Relaxed structures from a DFT study of gaseous Ir(CO)(PF3); name: carbonyl(trifluorophosphine)iridium

They can include metastable forms and fragments. An ion may have rearranged or come apart. Learned potentials proposed many of the starting structures.

The neutral form of Ir(CO)(PF3) (1 C, 3 F, 1 Ir, 1 O and 1 P atoms, doublet), relaxed in ωB97X-D3(BJ):
7
pbc="F F F"
Ir -0.413 -0.332 0.698
C -1.212 -1.221 2.215
O -1.672 -1.758 3.101
F -0.276 1.459 -2.04
P 0.57 0.597 -1.055
F 1.746 1.593 -0.824
F 1.257 -0.338 -2.094

The cation of Ir(CO)(PF3) (1 C, 3 F, 1 Ir, 1 O and 1 P atoms, charge +1, singlet), relaxed in ωB97X-D3(BJ):
7
pbc="F F F"
Ir -1.624 -0.292 -0.169
C -0.831 -1.042 1.292
O -0.353 -1.512 2.201
F 0.218 1.31 -1.998
P 0.272 0.516 -0.693
F 0.908 1.492 0.291
F 1.41 -0.473 -0.925

The anion of Ir(CO)(PF3) (1 C, 3 F, 1 Ir, 1 O and 1 P atoms, charge -1, singlet), relaxed in ωB97X-D3(BJ):
7
pbc="F F F"
Ir -0.277 0.664 1.18
C -0.984 -0.786 2.042
O -1.374 -1.85 2.332
F -0.415 1.032 -2.059
P 0.461 0.616 -0.773
F 1.846 1.185 -1.397
F 0.744 -0.861 -1.324
